Relaxed structures from a DFT study of these cases:
- HfCl4 adsorbed on a full inhibitor layer of 3-hexyne (bound by hexyne → C6H9* + ½ H2; 3.3 per nm²) on bare Mo(110)
- HfCl4 adsorbed on a full inhibitor layer of 3-hexyne (bound by hexyne → C6H9* + ½ H2; 3.3 per nm²), less one molecule per cell, on bare Mo(110)
- the reaction HfCl4 → HfCl3* + Cl* at a full inhibitor layer of 3-hexyne (bound by hexyne → C6H9* + ½ H2; 3.3 per nm²), less one molecule per cell, on bare Mo(110)
- the reaction HfCl4 → HfCl4* (between the inhibitors) at a full inhibitor layer of 3-hexyne (bound by hexyne → C6H9* + ½ H2; 3.3 per nm²), less one molecule per cell, on bare Mo(110)

They can include metastable forms and reference structures, such as a clean host or a free molecule. Learned potentials proposed many of the starting structures, and made any amorphous part.

A slab (C24Cl4H36HfMo88), relaxed in r2SCAN+rVV10 with the first 44 atoms held:
153
Lattice="12.9631 0 0 -6.1003 11.8623 0 0 0 27.5" pbc="T T F"
Mo 6.482 0 6
Mo 9.15 0.539 6
Mo 11.819 1.078 6
Mo 1.525 1.618 6
Mo 4.194 2.157 6
Mo 6.863 2.696 6
Mo 9.532 3.235 6
Mo -0.762 3.774 6
Mo 1.906 4.314 6
Mo 4.575 4.853 6
Mo 7.244 5.392 6
Mo -3.05 5.931 6
Mo -0.381 6.47 6
Mo 2.288 7.01 6
Mo 4.957 7.549 6
Mo 7.625 8.088 6
Mo -2.669 8.627 6
Mo 0 9.166 6
Mo 2.669 9.706 6
Mo 5.338 10.245 6
Mo -4.957 10.784 6
Mo -2.288 11.323 6
Mo 0 0 8.223
Mo 2.669 0.539 8.223
Mo 5.338 1.078 8.223
Mo 8.007 1.618 8.223
Mo 10.676 2.157 8.223
Mo 0.381 2.696 8.223
Mo 3.05 3.235 8.223
Mo 5.719 3.774 8.223
Mo 8.388 4.314 8.223
Mo -1.906 4.853 8.223
Mo 0.763 5.392 8.223
Mo 3.431 5.931 8.223
Mo 6.1 6.47 8.223
Mo 8.769 7.01 8.223
Mo -1.525 7.549 8.223
Mo 1.144 8.088 8.223
Mo 3.813 8.627 8.223
Mo 6.482 9.166 8.223
Mo -3.813 9.706 8.223
Mo -1.144 10.245 8.223
Mo 1.525 10.784 8.223
Mo 4.194 11.323 8.223
Mo 9.14 0.516 10.447
Mo 11.805 1.071 10.402
Mo 4.177 2.176 10.448
Mo 6.85 2.681 10.448
Mo 7.646 8.066 10.422
Mo -2.685 8.644 10.418
Mo 0.029 9.195 10.427
Mo -2.29 11.35 10.43
Mo 0.388 11.859 10.416
Mo 1.511 1.628 10.45
Mo 9.509 3.212 10.488
Mo -0.767 3.767 10.478
Mo 1.911 4.321 10.47
Mo 4.573 4.861 10.475
Mo 7.239 5.394 10.475
Mo 9.91 5.921 10.509
Mo -0.382 6.469 10.468
Mo 2.279 7.013 10.476
Mo 4.959 7.541 10.491
Mo 2.692 9.691 10.462
Mo 5.357 10.247 10.471
Mo -4.948 10.779 10.462
Mo -1.511 7.681 12.503
Mo -3.804 9.729 12.533
Mo 2.657 0.55 12.62
Mo 5.265 1.123 12.588
Mo 10.644 2.117 12.632
Mo 0.345 2.764 12.572
Mo 3 3.3 12.628
Mo 6.168 6.442 12.637
Mo 6.531 9.125 12.605
Mo -1.115 10.261 12.584
Mo 4.284 11.275 12.631
Mo 0.075 0.058 12.652
Mo 7.918 1.479 12.73
Mo 5.708 3.798 12.664
Mo 8.344 4.199 12.668
Mo 0.618 5.514 12.707
Mo 3.461 5.929 12.684
Mo 8.862 6.937 12.66
Mo 1.242 8.077 12.665
Mo 3.869 8.618 12.67
Mo 1.541 10.709 12.651
Mo -2.027 4.758 12.839
C 8.986 2.542 14.148
C -0.971 6.256 14.053
C 5.897 10.786 14.105
C 5.101 5.316 14.16
C -2.373 6.55 14.162
C 4.986 9.711 14.265
C 9.971 3.53 14.364
C 3.969 4.407 14.374
C 0.322 6.7 14.601
H 0.324 7.815 14.655
Cl 3.994 1.128 14.78
H 6.184 7.078 14.788
C 6.891 11.507 14.868
Hf 6.35 0.117 15.035
C 8.128 1.715 15.041
Cl -1.515 9.952 14.992
Cl 1.698 9.985 15.043
H -4.731 9.841 15.165
H 12.644 0.559 15.341
H 1.691 3.098 15.317
H 6.943 3.462 15.302
C 5.62 6.225 15.254
H -3.793 7.71 15.29
C -3.119 6.858 15.459
H 8.715 1.019 15.655
H -0.706 2.582 15.659
C 3.514 4.194 15.663
H 9.193 6.009 15.673
H 4.75 6.715 15.702
C 4.709 9.306 15.713
C -5.058 10.75 15.69
C 7.123 2.535 15.843
C 10.436 3.722 15.803
H 3.871 8.605 15.751
H -1.979 4.654 15.9
H 7.441 5.271 15.927
H 1.966 6.129 15.89
C 0.875 6.173 15.905
H -4.169 11.347 15.898
H 6.1 2.121 15.98
C 2.379 3.361 16.131
H 0.498 5.166 16.08
H 5.583 8.754 16.076
H 10.866 1.615 16.161
H 3.733 11.174 16.244
C 11.346 2.59 16.265
C 6.528 5.684 16.351
H 9.562 3.786 16.463
H 4.061 4.678 16.472
H -1.564 7.946 16.539
H 2.729 2.424 16.577
H 0.57 6.802 16.747
C -2.281 7.146 16.704
H 7.49 10.431 16.657
C 4.451 10.472 16.667
H 7.454 2.72 16.867
H 1.825 3.874 16.92
H 6.05 4.906 16.946
H 5.367 11.02 16.881
H -1.734 6.261 17.028
H 6.809 6.5 17.022
H -1.332 2.722 17.312
H -2.941 7.449 17.52
Cl 0.13 11.783 17.462
H 4.04 10.108 17.611

A slab (C24H36Mo88), relaxed in r2SCAN+rVV10 with the first 44 atoms held:
148
Lattice="12.9631 0 0 -6.1003 11.8623 0 0 0 25" pbc="T T F"
Mo 6.482 0 6
Mo 9.15 0.539 6
Mo 11.819 1.078 6
Mo 1.525 1.618 6
Mo 4.194 2.157 6
Mo 6.863 2.696 6
Mo 9.532 3.235 6
Mo -0.762 3.774 6
Mo 1.906 4.314 6
Mo 4.575 4.853 6
Mo 7.244 5.392 6
Mo -3.05 5.931 6
Mo -0.381 6.47 6
Mo 2.288 7.01 6
Mo 4.957 7.549 6
Mo 7.625 8.088 6
Mo -2.669 8.627 6
Mo 0 9.166 6
Mo 2.669 9.706 6
Mo 5.338 10.245 6
Mo -4.957 10.784 6
Mo -2.288 11.323 6
Mo 0 0 8.223
Mo 2.669 0.539 8.223
Mo 5.338 1.078 8.223
Mo 8.007 1.618 8.223
Mo 10.676 2.157 8.223
Mo 0.381 2.696 8.223
Mo 3.05 3.235 8.223
Mo 5.719 3.774 8.223
Mo 8.388 4.314 8.223
Mo -1.906 4.853 8.223
Mo 0.763 5.392 8.223
Mo 3.431 5.931 8.223
Mo 6.1 6.47 8.223
Mo 8.769 7.01 8.223
Mo -1.525 7.549 8.223
Mo 1.144 8.088 8.223
Mo 3.813 8.627 8.223
Mo 6.482 9.166 8.223
Mo -3.813 9.706 8.223
Mo -1.144 10.245 8.223
Mo 1.525 10.784 8.223
Mo 4.194 11.323 8.223
Mo 9.153 0.535 10.438
Mo 11.824 1.067 10.396
Mo 6.862 2.706 10.41
Mo 1.907 4.324 10.434
Mo 7.637 8.061 10.439
Mo -2.69 8.655 10.424
Mo 0.027 9.194 10.437
Mo -2.287 11.345 10.437
Mo 1.517 1.633 10.465
Mo 4.206 2.149 10.453
Mo 9.519 3.231 10.479
Mo -0.764 3.772 10.471
Mo 4.564 4.845 10.478
Mo 7.236 5.397 10.483
Mo 9.906 5.928 10.51
Mo -0.383 6.465 10.46
Mo 2.271 7.011 10.46
Mo 4.953 7.54 10.484
Mo 2.67 9.699 10.476
Mo 5.35 10.244 10.481
Mo -4.952 10.773 10.468
Mo 0.384 11.858 10.454
Mo -1.489 7.731 12.499
Mo -3.788 9.755 12.54
Mo 2.678 0.545 12.627
Mo 5.3 1.066 12.588
Mo 7.974 1.511 12.624
Mo 10.706 2.146 12.596
Mo 0.34 2.742 12.603
Mo 5.696 3.736 12.626
Mo 3.462 5.934 12.64
Mo 6.512 9.106 12.612
Mo -1.118 10.268 12.59
Mo 1.504 10.732 12.644
Mo 4.243 11.264 12.628
Mo 0.061 0.037 12.687
Mo 2.964 3.213 12.685
Mo 8.373 4.19 12.687
Mo 0.636 5.497 12.682
Mo 6.144 6.409 12.661
Mo 8.84 6.971 12.688
Mo 1.245 8.13 12.689
Mo 3.827 8.622 12.682
Mo -2.018 4.799 12.825
C -0.935 6.3 14.037
C 9.059 2.536 14.124
C -2.351 6.566 14.107
C 5.849 10.757 14.129
C 4.078 4.285 14.153
C 5.048 5.314 14.203
C 4.928 9.684 14.226
C 10.034 3.54 14.339
C 0.379 6.634 14.6
H 0.512 7.755 14.692
C 8.414 1.445 14.835
C 3.195 3.443 14.923
C 6.834 11.457 14.913
H 8.772 7.286 14.984
H 9.114 0.67 15.147
H -4.849 9.749 15.222
H 4.483 1.74 15.311
H 2.339 3.957 15.349
H 6.129 6.831 15.262
C -3.172 6.958 15.314
H 12.598 0.511 15.39
H 6.581 2.384 15.463
C 5.558 5.916 15.499
H 3.883 8.281 15.477
H -2.366 8.96 15.515
H -0.641 2.579 15.639
C 4.502 9.18 15.597
H 7.284 4.64 15.736
C -5.128 10.679 15.734
C 7.307 1.663 15.835
C 3.669 2.297 15.784
C 10.504 3.73 15.781
H -1.915 4.669 15.883
H 0.63 4.939 15.906
C 0.882 6.001 15.883
H 9.59 6.084 15.938
H 2.8 10.478 15.889
H -4.21 11.246 15.908
H 6.779 0.726 16.032
H 2.85 1.593 15.959
H 1.967 6.099 15.969
H 4.697 6.254 16.088
C -2.555 8.081 16.139
H 5.398 8.867 16.148
H 10.922 1.634 16.161
C 11.414 2.604 16.25
C 6.435 4.993 16.33
H 9.623 3.785 16.433
C 3.729 10.214 16.403
H 4.319 11.124 16.537
H -1.6 7.757 16.558
H 5.877 4.12 16.669
H 7.426 10.402 16.717
H 7.694 2.04 16.793
H 4.026 2.637 16.767
H 0.43 6.468 16.768
H -3.212 8.373 16.96
H 6.82 5.516 17.209
H -1.257 2.748 17.294
H 3.472 9.825 17.391

A slab (C24Cl4H36HfMo88), relaxed in r2SCAN+rVV10 with the first 44 atoms held:
153
Lattice="12.9631 0 0 -6.1003 11.8623 0 0 0 27.5" pbc="T T F"
Mo 6.482 0 6
Mo 9.15 0.539 6
Mo 11.819 1.078 6
Mo 1.525 1.618 6
Mo 4.194 2.157 6
Mo 6.863 2.696 6
Mo 9.532 3.235 6
Mo -0.762 3.774 6
Mo 1.906 4.314 6
Mo 4.575 4.853 6
Mo 7.244 5.392 6
Mo -3.05 5.931 6
Mo -0.381 6.47 6
Mo 2.288 7.01 6
Mo 4.957 7.549 6
Mo 7.625 8.088 6
Mo -2.669 8.627 6
Mo 0 9.166 6
Mo 2.669 9.706 6
Mo 5.338 10.245 6
Mo -4.957 10.784 6
Mo -2.288 11.323 6
Mo 0 0 8.223
Mo 2.669 0.539 8.223
Mo 5.338 1.078 8.223
Mo 8.007 1.618 8.223
Mo 10.676 2.157 8.223
Mo 0.381 2.696 8.223
Mo 3.05 3.235 8.223
Mo 5.719 3.774 8.223
Mo 8.388 4.314 8.223
Mo -1.906 4.853 8.223
Mo 0.763 5.392 8.223
Mo 3.431 5.931 8.223
Mo 6.1 6.47 8.223
Mo 8.769 7.01 8.223
Mo -1.525 7.549 8.223
Mo 1.144 8.088 8.223
Mo 3.813 8.627 8.223
Mo 6.482 9.166 8.223
Mo -3.813 9.706 8.223
Mo -1.144 10.245 8.223
Mo 1.525 10.784 8.223
Mo 4.194 11.323 8.223
Mo 6.509 0.015 10.407
Mo 9.144 0.52 10.439
Mo 11.806 1.069 10.402
Mo 4.182 2.169 10.445
Mo 6.852 2.686 10.449
Mo 7.648 8.07 10.437
Mo -2.69 8.633 10.424
Mo 0.015 9.184 10.443
Mo -2.297 11.34 10.436
Mo 1.508 1.626 10.45
Mo 9.513 3.216 10.472
Mo -0.761 3.766 10.465
Mo 1.912 4.319 10.463
Mo 4.572 4.86 10.476
Mo 7.233 5.395 10.474
Mo 9.914 5.926 10.505
Mo -0.388 6.466 10.481
Mo 2.271 7.012 10.48
Mo 4.954 7.546 10.494
Mo 2.685 9.691 10.465
Mo 5.359 10.246 10.471
Mo -4.959 10.785 10.454
Mo -1.058 10.32 12.501
Mo 2.672 0.557 12.619
Mo 5.275 1.136 12.602
Mo 10.656 2.116 12.617
Mo 0.354 2.75 12.563
Mo 2.997 3.287 12.617
Mo 6.146 6.439 12.644
Mo -1.555 7.708 12.579
Mo 6.547 9.13 12.618
Mo -3.796 9.695 12.575
Mo 4.274 11.276 12.626
Mo 0.083 0.046 12.662
Mo 7.947 1.503 12.723
Mo 5.693 3.789 12.669
Mo 8.339 4.208 12.652
Mo 0.61 5.519 12.717
Mo 3.45 5.918 12.687
Mo 8.814 6.909 12.662
Mo 1.249 8.073 12.674
Mo 3.857 8.616 12.663
Mo 1.547 10.728 12.655
Mo -2.016 4.759 12.803
C 9.011 2.587 14.129
C -0.98 6.231 14.061
C -2.4 6.43 14.15
C 5.851 10.802 14.114
C 5.086 5.317 14.174
C 4.952 9.711 14.247
C 10.029 3.534 14.349
C 3.987 4.362 14.363
Cl -2.134 9.494 14.539
C 0.304 6.644 14.646
H 0.33 7.749 14.723
Cl 4.041 0.874 14.839
H 6.089 7.104 14.846
C 6.841 11.487 14.897
Hf 6.503 0.245 15.004
C 8.163 1.789 15.067
Cl 1.449 9.884 15.053
H 1.751 2.949 15.226
H 8.987 7.455 15.206
H 12.644 0.588 15.297
H 7.052 3.587 15.343
C 5.535 6.24 15.291
C -3.211 6.686 15.412
H -4.96 9.733 15.372
H -0.637 2.556 15.605
C 3.512 4.121 15.641
H 9.187 5.777 15.624
H 8.775 1.136 15.708
H 4.627 6.699 15.696
H 3.758 8.619 15.677
C 4.595 9.323 15.68
C 10.511 3.695 15.787
C -5.195 10.714 15.799
H 6.121 2.26 15.923
C 7.168 2.636 15.861
H -1.895 4.621 15.897
C 0.825 6.064 15.94
H 0.481 5.036 16.048
H 1.918 6.058 15.966
H -4.25 11.236 15.963
H 10.938 1.58 16.095
C 2.4 3.238 16.065
H 7.375 5.409 16.082
H 5.446 8.783 16.111
H 3.601 11.206 16.066
C 11.42 2.552 16.218
C 6.404 5.739 16.441
H 2.776 2.314 16.517
H 9.647 3.748 16.461
H 4.016 4.62 16.467
H -1.775 7.923 16.512
C 4.265 10.512 16.581
C -2.45 7.086 16.677
H 1.796 3.72 16.836
H 0.466 6.637 16.802
H 7.312 10.546 16.784
H 7.464 2.774 16.902
H 5.164 11.059 16.861
H 5.949 4.914 16.989
H -1.861 6.251 17.057
H 6.572 6.56 17.142
H -1.25 2.66 17.265
Cl 0.116 11.787 17.407
H -3.16 7.375 17.455
H 3.761 10.183 17.491
